Relaxed structures: Pm-3m SrTiO3(100) on C2/c Li3TaO4(001)

5 cells of SrTiO3(100) on 2 of Li3TaO4(001), with [02-1] along [100]; the film is strained by −3.0% and −3.4% in the plane and +2.3% along its normal. The learned potential PET-MAD placed the film on the substrate, for up to three pairs of terminations. DFT then relaxed up to 6 Å on each side of the interface, with the rest of the substrate held and the rest of the film rigid, and the same atoms of each slab alone.

The interface (60 Li, 155 O, 25 Sr, 20 Ta and 25 Ti atoms), relaxed in r2SCAN+rVV10:
285
Lattice="5.9516 5.9714 0 -5.9912 5.9714 0 0 0 53.76" pbc="T T F"
O -0.949 3.635 7.222
O -0.969 9.607 7.222
O -3.479 6.938 7.266
O 2.492 6.938 7.266
Li 0.892 2.075 7.427
Li 0.873 8.047 7.427
Li 0.328 5.115 7.503
Li -2.321 5.215 7.473
Li 3.65 5.215 7.473
Li 0.308 11.086 7.503
O -0.701 0.812 7.631
O -0.721 6.783 7.631
Ta -2.029 2.138 7.695
O -3.65 3.66 7.709
O 2.321 3.66 7.709
Ta -2.049 8.109 7.695
Li -3.846 6.714 9.547
Li 2.125 6.714 9.547
Li -0.452 0.715 9.647
O -2.255 2.321 9.577
Ta 2.016 3.764 9.606
O 0.756 5.145 9.565
Li -0.472 6.687 9.647
O -2.275 8.293 9.577
Ta 1.996 9.735 9.606
O 0.736 11.117 9.565
O 0.841 2.291 9.701
O -2.344 5.139 9.738
O 3.627 5.139 9.738
O 0.821 8.263 9.701
Li -0.775 3.753 9.791
Li -0.795 9.725 9.791
O -3.632 3.819 11.603
O 2.339 3.819 11.603
O -0.824 6.645 11.644
O 5.147 6.645 11.644
Li -2.291 8.23 11.643
Li 3.681 8.23 11.643
Li 0.757 1.998 11.69
Ta -2.261 5.429 11.7
Ta 3.711 5.429 11.7
Li 0.737 7.97 11.69
O -0.828 3.833 11.799
Li -5.246 5.319 11.809
Li 0.726 5.319 11.809
O -3.675 6.668 11.759
O 2.296 6.668 11.759
O -0.848 9.804 11.799
O 0.669 2.297 13.706
Li 2.236 3.648 13.673
O -2.173 5.127 13.663
O 3.798 5.127 13.663
O 0.65 8.268 13.706
Li 2.216 9.62 13.673
O -2.179 2.3 13.809
Ta -0.755 3.532 13.753
Li -3.76 6.976 13.761
Li 2.211 6.976 13.761
O -2.199 8.271 13.809
Ta -0.775 9.503 13.753
O 0.639 5.145 13.852
Li -0.758 6.706 13.857
Li 5.213 6.706 13.857
O 0.619 11.117 13.852
O -0.673 3.829 15.719
Li -2.239 5.22 15.715
Li 3.733 5.22 15.715
O -0.693 9.8 15.719
Ta -5.036 5.227 15.818
Ta 0.936 5.227 15.818
O -3.809 6.656 15.762
O 2.163 6.656 15.762
Li -2.519 8.221 15.81
Li 3.452 8.221 15.81
O -0.645 0.669 15.908
Li 0.829 2.236 15.898
O -3.796 3.807 15.865
O 2.175 3.807 15.865
O -0.665 6.641 15.908
Li 0.809 8.208 15.898
Li -0.844 3.74 17.788
O 0.63 5.307 17.779
O -2.21 8.14 17.822
O 3.761 8.14 17.822
Li -0.864 9.711 17.788
O 0.61 11.278 17.779
Li -3.487 3.726 17.877
Li 2.484 3.726 17.877
O -2.198 5.292 17.925
O 3.774 5.292 17.925
Ta -0.97 6.72 17.869
Ta 5.001 6.72 17.869
O 0.658 2.147 17.968
Li -3.768 6.727 17.972
Li 2.204 6.727 17.972
O 0.639 8.119 17.968
O -0.654 0.831 19.835
Li -5.248 5.242 19.83
Li 0.723 5.242 19.83
O -0.674 6.802 19.835
Ta 0.74 2.445 19.933
O 2.164 3.676 19.877
Li -2.246 4.971 19.926
Li 3.725 4.971 19.926
Ta 0.72 8.416 19.933
O 2.144 9.648 19.877
Li -2.251 2.328 20.014
O -0.685 3.679 19.981
O -3.833 6.82 20.023
O 2.139 6.82 20.023
Li -2.271 8.299 20.014
O -0.704 9.651 19.981
Li -0.781 6.661 21.848
O 0.839 2.133 21.892
Li -0.767 4.024 21.941
O -2.327 5.288 21.913
O 0.771 8.118 21.89
Li -3.736 3.727 22.006
O -5.155 5.266 22.037
O 0.779 5.313 22.041
O 3.621 5.277 21.95
Ta -3.755 6.526 21.99
Ta 2.217 6.53 21.99
Li 5.221 6.601 21.951
Li -0.826 9.902 21.992
Li 2.23 3.703 22.124
O -2.329 8.107 22.132
O 3.561 8.169 22.055
O -0.825 3.727 23.872
O 2.278 6.858 23.942
Li 0.738 8.156 23.944
O -0.842 0.846 24.01
Ta -2.025 2.311 24.016
Li 0.792 2.262 23.994
Li -2.18 5.227 23.977
Li 0.428 5.216 23.991
O -3.617 6.734 23.96
O -0.826 9.586 23.983
Li 0.604 10.931 23.991
Li 3.688 5.221 24.098
Ta -2.073 8.198 24.128
O 2.286 3.567 24.17
O -3.67 3.669 24.256
O -0.843 6.751 24.288
Li -0.263 0.618 25.765
Li -3.844 6.728 25.942
O 0.899 2.131 25.98
O -2.229 2.431 25.965
O 3.336 5.122 26.006
O 0.643 10.889 25.976
Li 2.555 6.782 26.075
O -2.293 8.379 26.113
Li -1.04 10.058 26.124
Ta 2.064 3.703 26.218
Ta 2.107 9.765 26.27
Li -0.868 6.289 26.373
Li -0.623 3.05 26.644
O 0.435 4.71 26.643
O -2.713 5.371 26.645
O 1.212 8.041 26.677
O 2.247 3.642 28.216
O -3.744 3.756 28.33
O -0.248 2.585 28.581
O 4.662 4.933 28.56
Ti -3.123 5.645 28.605
Ti 1.563 7.868 28.574
Ti 0.37 4.405 28.677
O -4.917 6.19 28.701
O 3.369 7.298 28.703
Ti -0.77 0.773 28.824
O -2.519 7.337 28.834
Ti -1.919 9.153 28.831
O -1.331 4.963 28.927
O 1.045 6.138 28.922
O -0.198 8.535 28.937
O -0.752 0.772 30.642
Sr 1.637 1.923 30.618
Sr -1.952 3.175 30.588
O 0.605 4.219 30.645
O -2.152 9.288 30.636
Sr 0.443 10.334 30.619
O -3.225 5.436 30.657
Sr 2.79 5.634 30.668
Sr -0.76 6.737 30.665
O 1.701 8.083 30.684
O -0.168 2.565 32.647
Ti 0.454 4.351 32.624
O -1.343 4.957 32.596
O 4.629 4.96 32.639
Ti -3.151 5.537 32.605
O -4.945 6.173 32.646
O 1.022 6.158 32.587
O -2.56 7.356 32.574
Ti 1.624 7.97 32.595
O -0.197 8.549 32.594
Ti -0.744 0.783 32.722
O -3.749 3.776 32.749
O 3.415 7.332 32.657
Ti -1.982 9.149 32.705
O 2.235 3.771 32.763
O -0.745 0.782 34.637
Sr 1.64 1.976 34.637
Sr -1.947 3.17 34.637
O 0.438 4.364 34.637
O -3.149 5.559 34.637
Sr 2.822 5.559 34.637
Sr -0.764 6.753 34.637
O 1.62 7.947 34.637
O -1.967 9.142 34.637
Sr 0.418 10.336 34.637
Ti -0.745 0.782 36.633
O -0.153 2.573 36.633
O -3.74 3.767 36.633
O 2.231 3.767 36.633
Ti 0.438 4.364 36.633
O -1.356 4.962 36.633
O 4.616 4.962 36.633
Ti -3.149 5.559 36.633
O -4.942 6.156 36.633
O 1.029 6.156 36.633
O -2.558 7.35 36.633
O 3.414 7.35 36.633
Ti 1.62 7.947 36.633
O -0.173 8.544 36.633
Ti -1.967 9.142 36.633
O -0.745 0.782 38.63
Sr 1.64 1.976 38.63
Sr -1.947 3.17 38.63
O 0.438 4.364 38.63
O -3.149 5.559 38.63
Sr 2.822 5.559 38.63
Sr -0.764 6.753 38.63
O 1.62 7.947 38.63
O -1.967 9.142 38.63
Sr 0.418 10.336 38.63
Ti -0.745 0.782 40.626
O -0.153 2.573 40.626
O -3.74 3.767 40.626
O 2.231 3.767 40.626
Ti 0.438 4.364 40.626
O -1.356 4.962 40.626
O 4.616 4.962 40.626
Ti -3.149 5.559 40.626
O -4.942 6.156 40.626
O 1.029 6.156 40.626
O -2.558 7.35 40.626
O 3.414 7.35 40.626
Ti 1.62 7.947 40.626
O -0.173 8.544 40.626
Ti -1.967 9.142 40.626
O -0.745 0.781 42.603
Sr 1.64 1.977 42.574
Sr -1.947 3.171 42.574
O 0.438 4.364 42.603
O -3.149 5.558 42.603
Sr 2.823 5.56 42.574
Sr -0.764 6.754 42.574
O 1.62 7.947 42.603
O -1.967 9.141 42.603
Sr 0.418 10.337 42.574
Ti -0.746 0.782 44.644
O -0.153 2.572 44.605
O -3.74 3.766 44.605
O 2.231 3.765 44.607
Ti 0.437 4.365 44.644
O -1.356 4.959 44.607
O 4.616 4.96 44.605
Ti -3.15 5.56 44.644
O -4.943 6.153 44.607
O 1.03 6.155 44.605
O -2.557 7.349 44.605
O 3.413 7.348 44.607
Ti 1.619 7.948 44.644
O -0.174 8.542 44.607
Ti -1.968 9.142 44.644
Sr 1.639 1.979 46.432
Sr -1.948 3.173 46.432
Sr 2.821 5.562 46.432
Sr -0.765 6.756 46.432
Sr 0.417 10.339 46.432
O -0.745 0.78 46.595
O 0.438 4.362 46.595
O -3.149 5.557 46.595
O 1.62 7.945 46.595
O -1.967 9.14 46.595

The strained slab of Pm-3m SrTiO3(100) alone (75 O, 25 Sr and 25 Ti atoms), relaxed in r2SCAN+rVV10:
125
Lattice="5.9516 5.9714 0 -5.9912 5.9714 0 0 0 32" pbc="T T F"
O -0.154 2.575 7.04
O -3.741 3.769 7.039
O 4.614 4.963 7.041
O 1.028 6.158 7.04
O -2.559 7.352 7.04
O 2.229 3.769 7.069
O -1.358 4.964 7.069
O -4.945 6.158 7.069
O 3.411 7.352 7.069
O -0.175 8.546 7.069
Ti -0.748 0.785 7.16
Ti 0.434 4.368 7.16
Ti -3.152 5.562 7.16
Ti 1.616 7.951 7.16
Ti -1.97 9.145 7.16
Sr 1.637 1.978 8.939
Sr -1.95 3.173 8.938
Sr 2.819 5.562 8.94
Sr -0.767 6.756 8.939
Sr 0.415 10.338 8.938
O -0.748 0.785 9.037
O 0.435 4.367 9.037
O -3.152 5.561 9.037
O 1.617 7.95 9.037
O -1.97 9.144 9.037
Ti -0.747 0.784 11.044
O -0.158 2.576 11.03
O -3.745 3.771 11.03
O 2.227 3.771 11.033
Ti 0.435 4.367 11.044
O -1.36 4.965 11.033
O 4.611 4.965 11.029
Ti -3.152 5.561 11.044
O -4.947 6.159 11.033
O 1.024 6.159 11.029
O -2.563 7.353 11.029
O 3.409 7.353 11.033
Ti 1.618 7.949 11.044
O -0.178 8.548 11.033
Ti -1.969 9.144 11.044
O -0.749 0.785 13.013
Sr 1.636 1.979 13.013
Sr -1.951 3.173 13.013
O 0.433 4.367 13.013
O -3.153 5.562 13.013
Sr 2.818 5.562 13.013
Sr -0.769 6.756 13.013
O 1.616 7.95 13.013
O -1.971 9.145 13.013
Sr 0.414 10.339 13.013
Ti -0.749 0.785 15.009
O -0.158 2.576 15.009
O -3.745 3.77 15.009
O 2.227 3.77 15.009
Ti 0.433 4.367 15.009
O -1.36 4.965 15.009
O 4.611 4.965 15.009
Ti -3.153 5.562 15.009
O -4.947 6.159 15.009
O 1.025 6.159 15.009
O -2.562 7.353 15.009
O 3.409 7.353 15.009
Ti 1.616 7.95 15.009
O -0.178 8.547 15.009
Ti -1.971 9.145 15.009
O -0.749 0.785 17.005
Sr 1.636 1.979 17.005
Sr -1.951 3.173 17.005
O 0.433 4.367 17.005
O -3.153 5.562 17.005
Sr 2.818 5.562 17.005
Sr -0.769 6.756 17.005
O 1.616 7.95 17.005
O -1.971 9.145 17.005
Sr 0.414 10.339 17.005
Ti -0.749 0.785 19.001
O -0.158 2.576 19.001
O -3.745 3.77 19.001
O 2.227 3.77 19.001
Ti 0.433 4.367 19.001
O -1.36 4.965 19.001
O 4.611 4.965 19.001
Ti -3.153 5.562 19.001
O -4.947 6.159 19.001
O 1.025 6.159 19.001
O -2.562 7.353 19.001
O 3.409 7.353 19.001
Ti 1.616 7.95 19.001
O -0.178 8.547 19.001
Ti -1.971 9.145 19.001
Sr 1.636 1.98 20.949
Sr -1.951 3.175 20.949
Sr 2.818 5.563 20.949
Sr -0.769 6.757 20.949
Sr 0.414 10.34 20.949
O -0.749 0.784 20.978
O 0.433 4.367 20.978
O -3.153 5.561 20.978
O 1.616 7.95 20.978
O -1.971 9.144 20.978
Ti -0.75 0.786 23.02
O -0.157 2.575 22.98
O -3.744 3.769 22.98
O 2.226 3.768 22.982
Ti 0.432 4.368 23.02
O -1.361 4.962 22.982
O 4.612 4.963 22.98
Ti -3.154 5.563 23.02
O -4.947 6.156 22.982
O 1.025 6.158 22.98
O -2.562 7.352 22.98
O 3.409 7.351 22.982
Ti 1.615 7.951 23.02
O -0.178 8.545 22.982
Ti -1.972 9.146 23.02
Sr 1.635 1.982 24.807
Sr -1.952 3.176 24.807
Sr 2.817 5.565 24.807
Sr -0.77 6.759 24.807
Sr 0.413 10.342 24.807
O -0.749 0.783 24.97
O 0.433 4.366 24.97
O -3.153 5.56 24.97
O 1.616 7.948 24.97
O -1.971 9.143 24.97

The interface (60 Li, 155 O, 25 Sr, 20 Ta and 25 Ti atoms), relaxed in r2SCAN+rVV10:
285
Lattice="5.9516 5.9714 0 -5.9912 5.9714 0 0 0 53.76" pbc="T T F"
O -2.341 5.465 7.202
O 3.631 5.465 7.202
O 0.967 1.977 7.277
O 0.948 7.949 7.277
Li -0.744 0.831 7.407
Li -0.764 6.803 7.407
Li 2.076 3.593 7.497
Li -0.892 4.143 7.507
Li 2.057 9.565 7.497
Li -0.911 10.114 7.507
O -5.174 5.197 7.64
O 0.797 5.197 7.64
Ta -3.845 6.519 7.697
Ta 2.126 6.519 7.697
O -2.349 8.183 7.717
O 3.622 8.183 7.717
Li 0.748 2.277 9.529
Li 0.728 8.248 9.529
Ta -2.023 2.307 9.613
O -0.812 3.726 9.576
O -3.658 6.741 9.58
O 2.314 6.741 9.58
Ta -2.043 8.278 9.613
O -0.832 9.697 9.576
O -0.793 0.869 9.697
O -3.654 3.642 9.745
O 2.318 3.642 9.745
Li 0.451 5.229 9.651
O -0.812 6.841 9.697
Li 0.431 11.2 9.651
Li -2.142 5.285 9.823
Li 3.829 5.284 9.823
Li -3.842 6.729 11.649
Li 2.13 6.729 11.649
O -2.369 8.306 11.609
O 3.602 8.306 11.609
Li -0.503 0.767 11.701
Ta 2.029 3.725 11.706
O 0.794 5.15 11.654
Li -0.523 6.738 11.701
Ta 2.009 9.696 11.706
O 0.774 11.122 11.654
O 0.797 2.309 11.771
Li -0.767 3.742 11.819
O -2.329 5.137 11.81
O 3.643 5.137 11.81
O 0.777 8.28 11.771
Li -0.787 9.714 11.819
Li -2.251 2.259 13.667
O -3.647 3.819 13.671
O 2.324 3.819 13.671
O -0.829 6.665 13.714
O 5.142 6.665 13.714
Li -2.27 8.23 13.667
Li 0.752 1.988 13.762
Ta -2.254 5.432 13.77
Ta 3.718 5.433 13.77
O -3.678 6.667 13.817
O 2.294 6.667 13.817
Li 0.732 7.959 13.762
O -0.835 3.837 13.86
Li -5.244 5.316 13.85
Li 0.727 5.316 13.85
O -0.855 9.809 13.86
Li 2.236 3.648 15.74
O -2.173 5.127 15.731
O 3.798 5.127 15.731
Li 2.216 9.62 15.74
O 0.669 2.297 15.773
Ta -0.755 3.532 15.82
Li -3.76 6.976 15.828
Li 2.211 6.976 15.828
O 0.65 8.268 15.773
Ta -0.775 9.503 15.82
O -2.179 2.3 15.877
O 0.639 5.145 15.919
Li -0.758 6.706 15.924
Li 5.213 6.706 15.924
O -2.199 8.271 15.877
O 0.619 11.117 15.919
O -0.673 3.829 17.786
Li -2.239 5.22 17.782
Li 3.733 5.22 17.782
O -3.809 6.656 17.829
O 2.163 6.656 17.829
O -0.693 9.8 17.786
O -3.796 3.807 17.932
O 2.175 3.807 17.932
Ta -5.036 5.227 17.885
Ta 0.936 5.227 17.885
Li -2.519 8.221 17.877
Li 3.452 8.221 17.877
O -0.645 0.669 17.975
Li 0.829 2.236 17.965
O -0.665 6.641 17.975
Li 0.809 8.208 17.965
O 0.63 5.307 19.846
O 0.61 11.278 19.846
Li -3.487 3.726 19.944
Li -0.844 3.74 19.856
Li 2.484 3.726 19.944
Ta -0.97 6.72 19.936
Ta 5.001 6.72 19.936
O -2.21 8.14 19.889
O 3.761 8.14 19.889
Li -0.864 9.711 19.856
O 0.658 2.147 20.035
O -2.198 5.292 19.992
O 3.774 5.292 19.992
Li -3.768 6.727 20.039
Li 2.204 6.727 20.039
O 0.639 8.119 20.035
O -0.659 0.843 21.907
O 2.154 3.696 21.947
Li 0.744 5.242 21.866
O -0.677 6.794 21.891
O 2.142 9.628 21.943
Ta 0.746 2.438 22.007
Li -2.239 4.943 21.957
Li 3.679 5.031 22.001
Li -2.28 8.31 22.017
Ta 0.719 8.409 22
O -0.718 9.632 22.043
Li 0.666 11.218 21.963
Li -2.254 2.297 22.123
O -0.674 3.678 22.056
O 2.107 6.796 22.137
O -3.801 6.864 22.075
O -2.282 5.279 23.888
Li -0.77 6.655 23.881
Li -0.78 0.819 24.015
O 0.873 2.176 23.969
Li -0.791 4.047 24.02
O -5.154 5.319 24.043
O 3.556 5.26 23.985
Ta -3.682 6.497 24.036
O 0.739 8.086 23.962
Li -0.977 9.871 23.999
Li -3.703 3.697 24.105
Li 2.19 3.724 24.061
Ta 2.18 6.54 24.136
O 3.578 8.132 24.179
O 0.742 5.304 24.287
O -2.318 8.123 24.272
Li 0.613 8.57 25.914
Li 0.272 11.255 25.856
O -0.82 0.993 25.996
Li 3.904 5.404 26.011
O -3.562 6.683 25.989
O 2.191 9.479 26.024
O -1.071 9.783 25.985
Li 0.782 1.98 26.05
O 2.418 6.682 26.11
Ta -2.241 2.338 26.23
Ta -2.165 8.284 26.285
Li 0.332 5.375 26.358
O -1.182 3.952 26.628
Li -2.897 5.047 26.636
O -0.553 7.195 26.635
O 2.122 3.229 26.693
O 3.705 8.134 28.225
O -2.169 8.166 28.336
Ti 1.969 2.843 28.603
O -3.304 4.665 28.598
Ti -0.252 7.543 28.59
Ti -1.489 4.043 28.672
O 5.021 5.746 28.662
O -4.569 7.005 28.733
O 0.268 9.336 28.701
O 1.432 6.934 28.848
O 0.237 3.354 28.936
Ti -5.111 5.194 28.859
O -0.928 5.745 28.895
Ti 3.258 6.32 28.861
O 2.64 4.604 28.957
Sr -2.713 6.376 30.595
Sr 1.986 8.756 30.638
Sr -1.547 9.921 30.637
Sr -0.255 1.615 30.689
O 2.19 2.705 30.696
O -1.668 3.825 30.654
O -5.097 5.164 30.671
Sr 0.831 5.175 30.675
O 3.362 6.563 30.663
O -0.468 7.635 30.666
Ti 2.081 2.782 32.611
O 0.268 3.39 32.605
Ti -1.54 3.964 32.637
O 2.652 4.599 32.608
O -0.942 5.759 32.61
O 5.032 5.755 32.647
O 1.451 6.967 32.6
Ti -0.367 7.565 32.618
O -3.329 4.587 32.675
Ti -5.109 5.172 32.741
Ti 3.247 6.382 32.723
O -4.543 6.963 32.672
O 0.26 9.355 32.662
O -2.113 2.183 32.775
O -2.133 8.167 32.761
Sr -0.326 1.591 34.653
O 2.058 2.785 34.653
O -1.528 3.979 34.653
O -5.115 5.173 34.653
Sr 0.856 5.173 34.653
Sr -2.731 6.368 34.653
O 3.241 6.368 34.653
O -0.346 7.562 34.653
Sr 2.039 8.756 34.653
Sr -1.548 9.95 34.653
O -2.119 2.188 36.649
Ti 2.058 2.785 36.649
O 0.265 3.382 36.649
Ti -1.528 3.979 36.649
O -3.322 4.576 36.649
O 2.65 4.576 36.649
Ti -5.115 5.173 36.649
O -0.937 5.77 36.649
O 5.034 5.77 36.649
Ti 3.241 6.368 36.649
O -4.524 6.965 36.649
O 1.448 6.965 36.649
Ti -0.346 7.562 36.649
O -2.139 8.159 36.649
O 0.245 9.353 36.649
Sr -0.326 1.591 38.646
O 2.058 2.785 38.646
O -1.528 3.979 38.646
O -5.115 5.173 38.646
Sr 0.856 5.173 38.646
Sr -2.731 6.368 38.646
O 3.241 6.368 38.646
O -0.346 7.562 38.646
Sr 2.039 8.756 38.646
Sr -1.548 9.95 38.646
O -2.119 2.188 40.642
Ti 2.058 2.785 40.642
O 0.265 3.382 40.642
Ti -1.528 3.979 40.642
O -3.322 4.576 40.642
O 2.65 4.576 40.642
Ti -5.115 5.173 40.642
O -0.937 5.77 40.642
O 5.034 5.77 40.642
Ti 3.241 6.368 40.642
O -4.524 6.965 40.642
O 1.448 6.965 40.642
Ti -0.346 7.562 40.642
O -2.139 8.159 40.642
O 0.245 9.353 40.642
Sr -0.326 1.592 42.59
O 2.058 2.784 42.619
O -1.528 3.978 42.619
O -5.115 5.173 42.619
Sr 0.856 5.175 42.59
Sr -2.73 6.369 42.59
O 3.241 6.367 42.619
O -0.346 7.561 42.619
Sr 2.039 8.757 42.59
Sr -1.548 9.952 42.59
O -2.119 2.187 44.621
O 0.264 3.379 44.623
O -3.322 4.574 44.623
O 2.65 4.575 44.621
O -0.936 5.769 44.621
O 5.034 5.768 44.623
O -4.523 6.964 44.621
O 1.447 6.962 44.623
O -2.14 8.156 44.623
O 0.246 9.352 44.621
Ti 2.057 2.786 44.66
Ti -1.529 3.98 44.66
Ti -5.116 5.174 44.66
Ti 3.24 6.369 44.66
Ti -0.347 7.563 44.66
Sr -0.327 1.594 46.448
Sr 0.855 5.176 46.448
Sr -2.732 6.371 46.448
Sr 2.038 8.759 46.448
Sr -1.549 9.954 46.448
O 2.058 2.783 46.611
O -1.528 3.977 46.611
O -5.115 5.171 46.611
O 3.241 6.366 46.611
O -0.346 7.56 46.611
